Relaxed structures: Pnma HfSi(110) on P42/m PdS(101)

3 cells of HfSi(110) on 2 of PdS(101), with [1-11] along [10-1]; the film is strained by +1.4% and −4.0% in the plane and +0.8% along its normal. The learned potential PET-MAD placed the film on the substrate, for up to three pairs of terminations. DFT then relaxed up to 6 Å on each side of the interface, with the rest of the substrate held and the rest of the film rigid, and the same atoms of each slab alone.

The interface (42 Hf, 80 Pd, 80 S and 42 Si atoms), relaxed in r2SCAN+rVV10:
244
Lattice="0 9.2379 0 -12.8957 0 0 0 0 48" pbc="T T F"
S -11 0.77 6.937
S -4.552 0.77 6.937
S -11.515 5.468 6.973
S -5.067 5.468 6.973
Pd -11.231 7.708 6.992
Pd -4.783 7.708 6.992
Pd -12.844 1.607 8.02
Pd -6.396 1.607 8.02
Pd -9.862 4.193 8.001
Pd -3.414 4.193 8.001
S -7.721 7.109 8.64
S -1.273 7.109 8.64
S -8.454 2.472 8.727
S -2.006 2.472 8.727
Pd -9.624 0.489 8.835
Pd -3.177 0.489 8.835
Pd -6.5 5.137 8.803
Pd -0.052 5.137 8.803
S -11.67 3.232 9.062
S -5.223 3.232 9.062
S -10.877 7.823 9.183
S -4.429 7.823 9.183
Pd -9.434 6.207 10.017
Pd -2.986 6.207 10.017
Pd -6.464 8.526 10.065
Pd -0.016 8.526 10.065
S -8.442 0.266 10.83
S -1.994 0.266 10.83
S -7.676 4.881 10.797
S -1.228 4.881 10.797
Pd -8.133 2.59 11.051
Pd -1.685 2.59 11.051
Pd -11.229 2.892 11.337
Pd -4.782 2.892 11.337
S -11.646 0.599 11.57
S -5.198 0.599 11.57
S -10.904 5.206 11.558
S -4.456 5.206 11.558
Pd -6.448 6.159 12.346
Pd 0 6.159 12.346
Pd -9.874 8.502 12.381
Pd -3.426 8.502 12.381
S -7.695 2.306 13.331
S -1.247 2.306 13.331
S -8.431 6.93 13.336
S -1.984 6.93 13.336
Pd -6.448 0.355 13.5
Pd 0 0.355 13.5
Pd -9.672 4.974 13.5
Pd -3.224 4.974 13.5
S -10.912 3.019 13.664
S -4.464 3.019 13.664
S -11.649 7.643 13.669
S -5.201 7.643 13.669
Pd -9.47 1.447 14.62
Pd -3.022 1.447 14.62
Pd -6.448 3.79 14.654
Pd 0 3.79 14.654
S -7.695 0.136 15.446
S -1.247 0.136 15.446
S -8.431 4.76 15.451
S -1.984 4.76 15.451
Pd -8.108 7.084 15.664
Pd -1.661 7.084 15.664
Pd -11.235 7.366 15.953
Pd -4.787 7.366 15.953
S -10.912 0.452 16.167
S -4.464 0.452 16.167
S -11.649 5.075 16.172
S -5.201 5.075 16.172
Pd -6.448 1.421 16.963
Pd 0 1.421 16.963
Pd -9.874 3.765 16.998
Pd -3.426 3.765 16.998
S -7.695 6.807 17.948
S -1.247 6.807 17.948
S -8.431 2.192 17.953
S -1.984 2.192 17.953
Pd -9.672 0.237 18.117
Pd -3.224 0.237 18.117
Pd -6.448 4.856 18.117
Pd 0 4.856 18.117
S -11.649 2.905 18.287
S -5.201 2.905 18.287
S -10.912 7.52 18.282
S -4.464 7.52 18.282
Pd -9.47 5.947 19.237
Pd -3.022 5.947 19.237
Pd -6.448 8.29 19.272
Pd 0 8.29 19.272
S -8.431 0.022 20.068
S -1.984 0.022 20.068
S -7.695 4.637 20.063
S -1.247 4.637 20.063
Pd -8.108 2.346 20.282
Pd -1.661 2.346 20.282
Pd -11.235 2.628 20.571
Pd -4.787 2.628 20.571
S -11.649 0.338 20.789
S -5.201 0.338 20.789
S -10.912 4.952 20.785
S -4.464 4.952 20.785
Pd -6.448 5.922 21.581
Pd 0 5.922 21.581
Pd -9.874 8.265 21.616
Pd -3.426 8.265 21.616
S -7.695 2.069 22.566
S -1.247 2.069 22.566
S -8.431 6.693 22.571
S -1.984 6.693 22.571
Pd -6.448 0.118 22.735
Pd 0 0.118 22.735
Pd -9.672 4.737 22.735
Pd -3.224 4.737 22.735
S -10.912 2.782 22.899
S -4.464 2.782 22.899
S -11.649 7.406 22.904
S -5.201 7.406 22.904
Pd -9.47 1.21 23.854
Pd -3.022 1.21 23.854
Pd -6.448 3.553 23.889
Pd 0 3.553 23.889
S -8.455 4.493 24.698
S -1.975 4.519 24.661
S -7.705 9.136 24.708
S -1.244 9.119 24.651
Pd -8.162 6.823 24.888
Pd -1.617 6.842 24.882
Pd -11.22 7.138 25.147
Pd -4.838 7.155 25.247
S -4.491 0.214 25.444
S -10.887 0.254 25.397
S -11.659 4.835 25.444
S -5.249 4.867 25.437
Pd -0.005 1.241 26.066
Pd -3.453 3.504 26.14
Pd -6.475 1.229 26.236
Pd -9.91 3.524 26.289
S -2.03 1.86 26.989
S -1.376 6.531 27.135
S -7.898 6.529 27.153
Pd -9.752 0.05 27.44
S -8.447 1.973 27.354
Pd -6.561 4.65 27.39
Pd -0.127 4.599 27.357
S -10.936 7.38 27.388
Pd -3.242 9.132 27.368
S -5.183 2.784 27.531
S -11.694 2.648 27.568
S -4.577 7.143 27.833
Pd -9.795 5.838 28.644
Pd -6.654 7.921 28.611
Pd -12.615 7.164 28.921
Pd -5.363 1.042 29.006
S -1.748 4.163 29.012
S -1.577 8.839 29.178
S -8.018 4.365 29.293
Pd -1.236 1.929 29.368
Pd -4.443 5.153 29.46
S -8.662 8.846 29.484
Hf -8.175 1.976 30.12
Hf -12.584 4.764 30.234
Hf -3.922 7.917 30.174
Si -10.888 2.696 30.67
Si -2.313 5.674 30.698
Si -6.373 8.91 30.748
Si -11.058 6.964 30.806
Si -6.49 4.087 30.861
Si -2.589 0.982 30.999
Hf -9.385 4.862 31.436
Hf -0.807 7.874 31.415
Hf -5.081 1.899 31.496
Hf -8.811 8.042 31.901
Hf -0.216 1.841 32.021
Hf -4.471 4.981 32.186
Si -11.409 8.979 32.205
Si -7.109 5.958 32.3
Si -2.793 2.903 32.351
Si -7.412 0.921 32.6
Si -11.683 3.933 32.653
Si -3.111 7.085 32.662
Hf -9.933 1.78 33.08
Hf -1.323 4.894 33.123
Hf -5.637 7.974 33.123
Hf -7.23 3.389 33.547
Hf -2.913 0.305 33.61
Hf -11.513 6.429 33.566
Si -5.453 1.212 34.039
Si -9.749 4.271 34.028
Si -1.151 7.36 34.033
Si -10.069 8.497 34.286
Si -1.455 2.344 34.354
Si -5.801 5.438 34.38
Hf -12.652 0.214 34.731
Hf -8.375 6.393 34.735
Hf -4.057 3.308 34.776
Hf -7.807 0.276 35.23
Hf -12.085 3.337 35.264
Hf -3.5 6.427 35.271
Si -10.428 1.231 35.694
Si -1.824 4.319 35.716
Si -6.145 7.408 35.716
Si -6.391 2.368 35.992
Si -10.69 5.447 35.992
Si -2.092 8.526 35.992
Hf -4.614 0.211 36.395
Hf -8.912 3.29 36.395
Hf -0.315 6.369 36.395
Hf -1.917 1.771 36.947
Hf -6.215 4.85 36.947
Hf -10.514 7.929 36.947
Si -4.454 2.696 37.352
Si -8.753 5.775 37.352
Si -0.155 8.855 37.352
Si -9.032 0.728 37.604
Si -0.435 3.807 37.604
Si -4.734 6.887 37.604
Hf -11.667 1.706 38.078
Hf -3.07 4.786 38.078
Hf -7.368 7.865 38.078
Hf -6.772 1.704 38.56
Hf -11.07 4.783 38.56
Hf -2.473 7.863 38.56
Si -9.365 2.665 38.959
Si -0.768 5.744 38.959
Si -5.066 8.823 38.959
Si -1.112 0.684 39.474
Si -5.411 3.763 39.474
Si -9.71 6.842 39.474
Hf -3.633 1.64 39.678
Hf -7.931 4.72 39.678
Hf -12.23 7.799 39.678
Hf -9.507 0.157 40.146
Hf -0.91 3.236 40.146
Hf -5.209 6.316 40.146
Si -12.049 1.018 40.795
Si -3.452 4.098 40.795
Si -7.751 7.177 40.795
Si -8.109 2.286 41.02
Si -12.407 5.365 41.02
Si -3.81 8.444 41.02
Hf -6.384 0.131 41.13
Hf -10.682 3.21 41.13
Hf -2.085 6.289 41.13

The strained slab of Pnma HfSi(110) alone (42 Hf and 42 Si atoms), relaxed in r2SCAN+rVV10:
84
Lattice="0 9.2379 0 -12.8957 0 0 0 0 24" pbc="T T F"
Hf -8.325 1.93 6.703
Hf -12.623 5.009 6.703
Hf -4.026 8.089 6.703
Si -10.941 2.839 6.801
Si -2.344 5.919 6.801
Si -6.642 8.998 6.801
Si -2.437 0.858 7.022
Si -6.735 3.937 7.022
Si -11.034 7.016 7.022
Hf -5.123 1.81 7.66
Hf -9.421 4.889 7.66
Hf -0.824 7.968 7.66
Hf -0.206 1.849 8.171
Hf -4.505 4.928 8.171
Hf -8.804 8.008 8.171
Si -2.79 2.846 8.343
Si -7.088 5.926 8.343
Si -11.387 9.005 8.343
Si -7.401 0.85 8.874
Si -11.7 3.929 8.874
Si -3.103 7.008 8.874
Hf -9.944 1.771 9.264
Hf -1.347 4.851 9.264
Hf -5.645 7.93 9.264
Hf -2.946 0.273 9.755
Hf -7.245 3.352 9.755
Hf -11.543 6.431 9.755
Si -5.467 1.177 10.211
Si -9.765 4.256 10.211
Si -1.168 7.335 10.211
Si -1.487 2.314 10.48
Si -5.786 5.393 10.48
Si -10.084 8.473 10.48
Hf -12.67 0.195 10.883
Hf -4.073 3.275 10.883
Hf -8.372 6.354 10.883
Hf -7.816 0.223 11.433
Hf -12.115 3.302 11.433
Hf -3.518 6.381 11.433
Si -10.446 1.196 11.858
Si -1.849 4.275 11.858
Si -6.147 7.355 11.858
Si -6.408 2.324 12.147
Si -10.707 5.403 12.147
Si -2.11 8.482 12.147
Hf -4.631 0.167 12.55
Hf -8.93 3.246 12.55
Hf -0.332 6.325 12.55
Hf -1.934 1.726 13.103
Hf -6.233 4.806 13.103
Hf -10.531 7.885 13.103
Si -4.471 2.652 13.507
Si -8.77 5.731 13.507
Si -0.173 8.811 13.507
Si -9.05 0.684 13.759
Si -0.453 3.763 13.759
Si -4.751 6.843 13.759
Hf -11.684 1.662 14.233
Hf -3.087 4.741 14.233
Hf -7.386 7.821 14.233
Hf -6.789 1.66 14.715
Hf -11.088 4.739 14.715
Hf -2.49 7.819 14.715
Si -9.382 2.62 15.114
Si -0.785 5.7 15.114
Si -5.084 8.779 15.114
Si -1.13 0.64 15.629
Si -5.428 3.719 15.629
Si -9.727 6.798 15.629
Hf -3.65 1.596 15.833
Hf -7.949 4.675 15.833
Hf -12.248 7.755 15.833
Hf -9.525 0.113 16.301
Hf -0.928 3.192 16.301
Hf -5.226 6.271 16.301
Si -12.067 0.974 16.951
Si -3.47 4.054 16.951
Si -7.768 7.133 16.951
Si -8.126 2.242 17.175
Si -12.425 5.321 17.175
Si -3.828 8.4 17.175
Hf -6.401 0.086 17.286
Hf -10.7 3.166 17.286
Hf -2.103 6.245 17.286

The interface (42 Hf, 80 Pd, 80 S and 42 Si atoms), relaxed in r2SCAN+rVV10:
244
Lattice="0 9.2379 0 -12.8957 0 0 0 0 48" pbc="T T F"
S -11 0.77 6.777
S -4.552 0.77 6.777
S -11.515 5.468 6.813
S -5.067 5.468 6.813
Pd -11.231 7.708 6.832
Pd -4.783 7.708 6.832
Pd -9.862 4.193 7.841
Pd -3.414 4.193 7.841
Pd -12.844 1.607 7.86
Pd -6.396 1.607 7.86
S -7.721 7.109 8.48
S -1.273 7.109 8.48
S -8.454 2.472 8.567
S -2.006 2.472 8.567
Pd -6.5 5.137 8.643
Pd -0.052 5.137 8.643
Pd -9.624 0.489 8.675
Pd -3.177 0.489 8.675
S -11.67 3.232 8.902
S -5.223 3.232 8.902
S -10.877 7.823 9.023
S -4.429 7.823 9.023
Pd -9.434 6.207 9.857
Pd -2.986 6.207 9.857
Pd -6.464 8.526 9.905
Pd -0.016 8.526 9.905
S -7.676 4.881 10.637
S -1.228 4.881 10.637
S -8.442 0.266 10.67
S -1.994 0.266 10.67
Pd -8.133 2.59 10.891
Pd -1.685 2.59 10.891
Pd -11.229 2.892 11.177
Pd -4.782 2.892 11.177
S -11.646 0.599 11.41
S -5.198 0.599 11.41
S -10.904 5.206 11.398
S -4.456 5.206 11.398
Pd -6.448 6.159 12.186
Pd 0 6.159 12.186
Pd -9.874 8.502 12.22
Pd -3.426 8.502 12.22
S -7.695 2.306 13.171
S -1.247 2.306 13.171
S -8.431 6.93 13.176
S -1.984 6.93 13.176
Pd -6.448 0.355 13.34
Pd 0 0.355 13.34
Pd -9.672 4.974 13.34
Pd -3.224 4.974 13.34
S -10.912 3.019 13.504
S -4.464 3.019 13.504
S -11.649 7.643 13.509
S -5.201 7.643 13.509
Pd -9.47 1.447 14.46
Pd -3.022 1.447 14.46
Pd -6.448 3.79 14.494
Pd 0 3.79 14.494
S -7.695 0.136 15.286
S -1.247 0.136 15.286
S -8.431 4.76 15.29
S -1.984 4.76 15.29
Pd -8.108 7.084 15.504
Pd -1.661 7.084 15.504
Pd -11.235 7.366 15.793
Pd -4.787 7.366 15.793
S -10.912 0.452 16.007
S -4.464 0.452 16.007
S -11.649 5.075 16.012
S -5.201 5.075 16.012
Pd -6.448 1.421 16.803
Pd 0 1.421 16.803
Pd -9.874 3.765 16.838
Pd -3.426 3.765 16.838
S -8.431 2.192 17.793
S -1.984 2.192 17.793
S -7.695 6.807 17.788
S -1.247 6.807 17.788
Pd -9.672 0.237 17.957
Pd -3.224 0.237 17.957
Pd -6.448 4.856 17.957
Pd 0 4.856 17.957
S -11.649 2.905 18.127
S -5.201 2.905 18.127
S -10.912 7.52 18.122
S -4.464 7.52 18.122
Pd -9.47 5.947 19.077
Pd -3.022 5.947 19.077
Pd -6.448 8.29 19.112
Pd 0 8.29 19.112
S -8.431 0.022 19.908
S -1.984 0.022 19.908
S -7.695 4.637 19.903
S -1.247 4.637 19.903
Pd -8.108 2.346 20.122
Pd -1.661 2.346 20.122
Pd -11.235 2.628 20.411
Pd -4.787 2.628 20.411
S -11.649 0.338 20.629
S -5.201 0.338 20.629
S -10.912 4.952 20.624
S -4.464 4.952 20.624
Pd -6.448 5.922 21.421
Pd 0 5.922 21.421
Pd -9.874 8.265 21.455
Pd -3.426 8.265 21.455
S -7.695 2.069 22.406
S -1.247 2.069 22.406
S -8.431 6.693 22.41
S -1.984 6.693 22.41
Pd -6.448 0.118 22.575
Pd 0 0.118 22.575
Pd -9.672 4.737 22.575
Pd -3.224 4.737 22.575
S -10.912 2.782 22.739
S -4.464 2.782 22.739
S -11.649 7.406 22.744
S -5.201 7.406 22.744
Pd -9.47 1.21 23.694
Pd -3.022 1.21 23.694
Pd -6.448 3.553 23.729
Pd 0 3.553 23.729
S -8.368 4.56 24.477
S -1.286 9.117 24.497
S -2.041 4.478 24.607
S -7.659 9.165 24.553
Pd -8.017 6.856 24.733
Pd -1.72 6.865 24.724
S -11.559 4.942 25.035
Pd -11.135 7.194 24.958
Pd -4.784 7.065 25.07
S -10.952 0.274 25.221
S -4.427 0.177 25.363
S -5.247 4.749 25.386
Pd -9.876 3.562 25.876
Pd -0.096 1.217 25.996
Pd -6.445 1.188 26.136
Pd -3.485 3.436 26.236
S -8.482 2.043 26.947
S -1.162 6.93 26.946
Pd -12.791 4.897 26.978
S -7.701 6.554 26.992
S -11.701 2.847 27.095
Pd -9.72 0.053 27.199
S -2.043 1.799 27.239
S -10.851 7.286 27.284
Pd -6.541 4.604 27.389
S -4.462 7.052 27.4
Pd -3.385 9.098 27.456
S -5.284 2.594 27.695
Pd -2.773 5.563 28.136
Pd -6.366 8.037 28.218
Pd -12.442 8.942 28.379
S -0.742 4.504 29.01
S -8.239 9.133 29.017
S -8.126 4.448 29.223
Pd -9.856 6.154 29.234
Pd -11.113 2.327 29.306
Si -8.588 2.252 29.255
Pd -0.985 2.144 29.438
Si -12.05 7.239 29.928
S -2.977 8.565 29.873
Si -3.759 4.467 29.998
Hf -6.095 3.207 30.169
Hf -10.341 0.085 30.384
Si -0.744 9.176 30.421
Hf -1.687 6.432 30.481
Hf -3.303 1.646 30.915
Hf -11.909 4.695 30.873
Hf -7.528 7.749 30.952
Si -5.865 0.711 31.151
Si -1.597 3.755 31.31
Si -5.911 5.735 31.384
Si -10.109 6.92 31.387
Si -10.245 2.716 31.482
Hf -8.585 4.833 31.915
Hf -4.366 7.899 32
Hf -12.874 1.804 32.137
Hf -8.038 1.687 32.517
Hf -3.745 4.793 32.646
Hf -12.441 7.909 32.572
Si -6.371 3.808 32.878
Si -10.662 0.752 32.965
Si -2.127 6.987 32.992
Si -11.007 5.744 33.23
Si -6.656 8.83 33.235
Si -2.392 2.629 33.251
Hf -0.655 4.854 33.631
Hf -4.911 1.742 33.652
Hf -9.196 7.931 33.673
Hf -6.491 6.329 34.136
Hf -2.196 0.189 34.191
Hf -10.796 3.271 34.164
Si -9.023 5.43 34.585
Si -4.73 8.508 34.617
Si -0.43 2.39 34.656
Si -9.293 1.235 34.889
Si -5.037 4.279 34.914
Si -0.733 7.368 34.918
Hf -11.934 0.258 35.311
Hf -7.629 3.33 35.29
Hf -3.346 6.391 35.329
Hf -7.066 0.213 35.85
Hf -2.768 3.292 35.85
Hf -11.365 6.372 35.85
Si -5.39 2.312 36.267
Si -1.092 5.391 36.267
Si -9.689 8.471 36.267
Si -1.388 1.166 36.542
Si -9.985 4.245 36.542
Si -5.686 7.324 36.542
Hf -3.91 0.271 36.994
Hf -12.507 3.35 36.994
Hf -8.209 6.429 36.994
Hf -9.8 1.77 37.515
Hf -5.501 4.849 37.515
Hf -1.203 7.928 37.515
Si -12.35 0.855 37.906
Si -8.051 3.935 37.906
Si -3.753 7.014 37.906
Si -4.026 2.796 38.183
Si -12.623 5.875 38.183
Si -8.325 8.955 38.183
Hf -6.66 1.836 38.617
Hf -2.361 4.915 38.617
Hf -10.959 7.995 38.617
Hf -1.767 1.863 39.094
Hf -10.364 4.942 39.094
Hf -6.066 8.021 39.094
Si -4.37 0.906 39.706
Si -0.071 3.986 39.706
Si -8.668 7.065 39.706
Si -8.984 2.93 40.076
Si -4.686 6.009 40.076
Si -0.387 9.088 40.076
Hf -11.462 1.899 40.17
Hf -7.164 4.978 40.17
Hf -2.865 8.057 40.17
Hf -8.775 0.38 40.67
Hf -4.476 3.459 40.67
Hf -0.178 6.538 40.67
Si -6.999 2.43 41.287
Si -2.701 5.509 41.287
Si -11.298 8.588 41.287

The strained slab of Pnma HfSi(110) alone (42 Hf and 42 Si atoms), relaxed in r2SCAN+rVV10:
84
Lattice="0 9.2379 0 -12.8957 0 0 0 0 25.6" pbc="T T F"
Si -7.671 1.187 7.084
Si -3.373 4.266 7.084
Si -11.97 7.346 7.085
Hf -10.205 0.162 7.708
Hf -5.906 3.241 7.708
Hf -1.608 6.32 7.708
Hf -3.237 1.728 8.192
Hf -11.834 4.808 8.191
Hf -7.535 7.887 8.192
Si -5.696 0.688 8.27
Si -1.397 3.768 8.27
Si -9.995 6.847 8.27
Si -10.337 2.727 8.675
Si -6.038 5.806 8.675
Si -1.739 8.885 8.675
Hf -0.039 1.767 9.279
Hf -8.636 4.847 9.279
Hf -4.337 7.926 9.279
Hf -8.051 1.764 9.733
Hf -3.752 4.843 9.733
Hf -12.349 7.922 9.733
Si -10.689 0.804 10.184
Si -6.391 3.884 10.183
Si -2.092 6.963 10.184
Si -2.36 2.74 10.461
Si -10.957 5.82 10.461
Si -6.658 8.899 10.461
Hf -4.917 1.823 10.861
Hf -0.619 4.902 10.861
Hf -9.216 7.981 10.862
Hf -2.203 0.247 11.374
Hf -10.8 3.326 11.374
Hf -6.502 6.405 11.374
Si -0.428 2.431 11.835
Si -9.025 5.51 11.835
Si -4.727 8.589 11.835
Si -9.307 1.283 12.105
Si -5.008 4.362 12.105
Si -0.71 7.442 12.105
Hf -11.933 0.313 12.522
Hf -7.634 3.392 12.522
Hf -3.336 6.471 12.522
Hf -7.064 0.281 13.06
Hf -2.766 3.36 13.06
Hf -11.363 6.439 13.06
Si -5.388 2.38 13.477
Si -1.09 5.459 13.477
Si -9.687 8.538 13.477
Si -1.386 1.233 13.753
Si -9.983 4.313 13.753
Si -5.685 7.392 13.753
Hf -3.908 0.338 14.204
Hf -12.505 3.418 14.204
Hf -8.207 6.497 14.204
Hf -9.798 1.837 14.725
Hf -5.499 4.917 14.725
Hf -1.201 7.996 14.725
Si -12.348 0.923 15.116
Si -8.05 4.002 15.116
Si -3.751 7.082 15.116
Si -4.024 2.864 15.393
Si -12.621 5.943 15.393
Si -8.323 9.022 15.393
Hf -6.658 1.904 15.827
Hf -2.36 4.983 15.827
Hf -10.957 8.062 15.827
Hf -1.765 1.93 16.304
Hf -10.362 5.01 16.304
Hf -6.064 8.089 16.304
Si -4.368 0.974 16.917
Si -0.069 4.053 16.917
Si -8.666 7.132 16.917
Si -8.982 2.997 17.286
Si -4.684 6.077 17.286
Si -0.385 9.156 17.286
Hf -11.46 1.966 17.38
Hf -7.162 5.045 17.38
Hf -2.863 8.125 17.38
Hf -8.773 0.447 17.881
Hf -4.474 3.527 17.881
Hf -0.176 6.606 17.881
Si -6.997 2.498 18.497
Si -2.699 5.577 18.497
Si -11.296 8.656 18.497

The interface (42 Hf, 80 Pd, 80 S and 42 Si atoms), relaxed in r2SCAN+rVV10:
244
Lattice="0 9.2379 0 -12.8957 0 0 0 0 48" pbc="T T F"
S -8.451 3.165 6.751
S -2.003 3.165 6.751
S -11.606 2.701 6.943
S -5.158 2.701 6.943
Pd -10.212 4.345 7.687
Pd -3.764 4.345 7.687
Pd -9.684 1.662 8.072
Pd -3.236 1.662 8.072
Pd -6.703 4.043 8.069
Pd -0.256 4.043 8.069
S -7.766 0.499 8.739
S -1.318 0.499 8.739
S -8.505 5.277 8.931
S -2.057 5.277 8.931
Pd -8.27 7.566 9.184
Pd -1.822 7.566 9.184
Pd -11.287 7.619 9.433
Pd -4.84 7.619 9.433
S -11.667 5.336 9.465
S -5.219 5.336 9.465
S -11.027 0.654 9.601
S -4.58 0.654 9.601
Pd -6.541 1.709 10.316
Pd -0.093 1.709 10.316
Pd -9.92 4.091 10.48
Pd -3.472 4.091 10.48
S -8.495 2.461 11.358
S -2.047 2.461 11.358
S -7.681 7.052 11.361
S -1.233 7.052 11.361
Pd -9.71 0.486 11.527
Pd -3.262 0.486 11.527
Pd -6.468 5.062 11.485
Pd -0.02 5.062 11.485
S -11.687 3.124 11.696
S -5.239 3.124 11.696
S -10.911 7.767 11.726
S -4.463 7.767 11.726
Pd -9.47 6.184 12.633
Pd -3.022 6.184 12.633
Pd -6.448 8.527 12.668
Pd 0 8.527 12.668
S -8.431 0.26 13.464
S -1.984 0.26 13.464
S -7.695 4.874 13.459
S -1.247 4.874 13.459
Pd -8.108 2.583 13.678
Pd -1.661 2.583 13.678
Pd -11.235 2.865 13.967
Pd -4.787 2.865 13.967
S -11.649 0.575 14.185
S -5.201 0.575 14.185
S -10.912 5.189 14.181
S -4.464 5.189 14.181
Pd -6.448 6.159 14.977
Pd 0 6.159 14.977
Pd -9.874 8.502 15.012
Pd -3.426 8.502 15.012
S -7.695 2.306 15.962
S -1.247 2.306 15.962
S -8.431 6.93 15.967
S -1.984 6.93 15.967
Pd -6.448 0.355 16.131
Pd 0 0.355 16.131
Pd -9.672 4.974 16.131
Pd -3.224 4.974 16.131
S -10.912 3.019 16.296
S -4.464 3.019 16.296
S -11.649 7.643 16.3
S -5.201 7.643 16.3
Pd -9.47 1.447 17.251
Pd -3.022 1.447 17.251
Pd -6.448 3.79 17.285
Pd 0 3.79 17.285
S -7.695 0.136 18.077
S -1.247 0.136 18.077
S -8.431 4.76 18.082
S -1.984 4.76 18.082
Pd -8.108 7.084 18.295
Pd -1.661 7.084 18.295
Pd -11.235 7.366 18.584
Pd -4.787 7.366 18.584
S -10.912 0.452 18.798
S -4.464 0.452 18.798
S -11.649 5.075 18.803
S -5.201 5.075 18.803
Pd -6.448 1.421 19.594
Pd 0 1.421 19.594
Pd -9.874 3.765 19.629
Pd -3.426 3.765 19.629
S -8.431 2.192 20.584
S -1.984 2.192 20.584
S -7.695 6.807 20.579
S -1.247 6.807 20.579
Pd -9.672 0.237 20.749
Pd -3.224 0.237 20.749
Pd -6.448 4.856 20.749
Pd 0 4.856 20.749
S -11.649 2.905 20.918
S -5.201 2.905 20.918
S -10.912 7.52 20.913
S -4.464 7.52 20.913
Pd -9.47 5.947 21.868
Pd -3.022 5.947 21.868
Pd -6.448 8.29 21.903
Pd 0 8.29 21.903
S -8.431 0.022 22.699
S -1.984 0.022 22.699
S -7.695 4.637 22.694
S -1.247 4.637 22.694
Pd -8.108 2.346 22.913
Pd -1.661 2.346 22.913
Pd -11.235 2.628 23.202
Pd -4.787 2.628 23.202
S -11.649 0.338 23.42
S -5.201 0.338 23.42
S -10.912 4.952 23.416
S -4.464 4.952 23.416
Pd -6.448 5.922 24.212
Pd 0 5.922 24.212
Pd -9.874 8.265 24.246
Pd -3.426 8.265 24.246
S -8.487 6.605 25.07
S -7.784 2.069 25.204
S -1.263 2.087 25.199
S -1.977 6.682 25.248
Pd -0.017 0.094 25.327
Pd -6.485 0.134 25.377
Pd -9.736 4.704 25.409
Pd -3.254 4.763 25.423
S -4.503 2.785 25.531
S -11.664 7.399 25.488
S -5.228 7.447 25.467
S -11.035 2.802 25.593
Pd -3.038 1.143 26.418
Pd -9.608 1.138 26.456
Pd -6.532 3.577 26.482
Pd -0.108 3.567 26.659
S -7.941 8.938 27.153
S -1.301 9.004 27.199
Pd -8.462 6.743 27.346
S -2.093 4.543 27.461
S -8.473 4.381 27.604
Pd -4.542 7.121 27.647
Pd -1.702 6.803 27.796
Pd -11.208 7.046 27.835
S -4.476 0.142 27.949
S -5.322 4.997 27.906
S -10.922 0.082 28.131
S -11.9 4.92 28.306
Pd -0.054 1.127 28.543
Pd -10.292 3.255 28.824
Pd -3.738 3.584 28.827
Pd -6.638 6.522 29.244
S -2.059 1.847 29.317
Pd -8.28 8.687 29.504
S -5.67 2.571 29.72
S -8.719 1.721 29.793
Hf -7.838 3.911 30.2
Hf -12.394 6.727 30.247
Hf -3.988 0.708 30.349
S -12.016 2.393 30.306
Pd -2.025 5.446 30.451
Si -2.126 7.812 30.523
Si -6.232 8.499 30.658
Si -10.556 4.752 30.856
Si -10.816 8.817 30.997
Si -2.274 3.023 31.131
Hf -0.598 0.637 31.434
Si -6.473 5.845 31.367
Hf -9.106 6.841 31.571
Hf -4.862 3.748 31.723
Hf -8.527 0.735 32.09
Hf -12.843 3.851 32.158
Hf -4.283 6.967 32.163
Si -11.072 1.663 32.393
Si -2.649 4.864 32.624
Si -2.858 9.034 32.727
Si -7.187 2.864 32.814
Si -11.45 5.984 32.77
Si -6.945 7.807 32.756
Hf -1.092 6.874 33.216
Hf -5.446 0.666 33.288
Hf -9.721 3.78 33.307
Hf -2.698 2.264 33.712
Hf -11.284 8.428 33.784
Hf -7.012 5.325 33.884
Si -0.924 0.094 34.153
Si -9.534 6.27 34.201
Si -5.25 3.143 34.25
Si -9.811 1.234 34.497
Si -1.213 4.31 34.497
Si -5.485 7.375 34.56
Hf -12.407 2.175 34.852
Hf -3.829 5.272 34.953
Hf -8.143 8.367 34.974
Hf -11.852 5.32 35.412
Hf -3.244 8.418 35.412
Hf -7.565 2.248 35.456
Si -5.887 0.148 35.884
Si -10.199 3.201 35.888
Si -1.581 6.303 35.854
Si -1.851 1.262 36.175
Si -6.15 4.341 36.175
Si -10.448 7.42 36.175
Hf -4.373 2.184 36.578
Hf -8.671 5.264 36.578
Hf -0.074 8.343 36.578
Hf -10.273 0.665 37.13
Hf -1.676 3.744 37.13
Hf -5.974 6.823 37.13
Si -12.81 1.59 37.535
Si -4.213 4.67 37.535
Si -8.512 7.749 37.535
Si -8.791 2.702 37.787
Si -0.194 5.781 37.787
Si -4.493 8.86 37.787
Hf -7.127 0.6 38.261
Hf -11.426 3.68 38.261
Hf -2.829 6.759 38.261
Hf -2.232 0.598 38.742
Hf -6.531 3.678 38.742
Hf -10.829 6.757 38.742
Si -4.825 1.559 39.142
Si -9.124 4.638 39.142
Si -0.527 7.717 39.142
Si -0.872 2.657 39.657
Si -5.17 5.737 39.657
Si -9.469 8.816 39.657
Hf -11.989 0.534 39.861
Hf -3.392 3.614 39.861
Hf -7.691 6.693 39.861
Hf -9.266 2.13 40.329
Hf -0.669 5.21 40.329
Hf -4.968 8.289 40.329
Si -11.808 2.992 40.978
Si -3.211 6.071 40.978
Si -7.51 9.151 40.978
Si -3.569 1.18 41.203
Si -7.868 4.259 41.203
Si -12.166 7.339 41.203
Hf -6.143 2.104 41.313
Hf -10.441 5.183 41.313
Hf -1.844 8.263 41.313
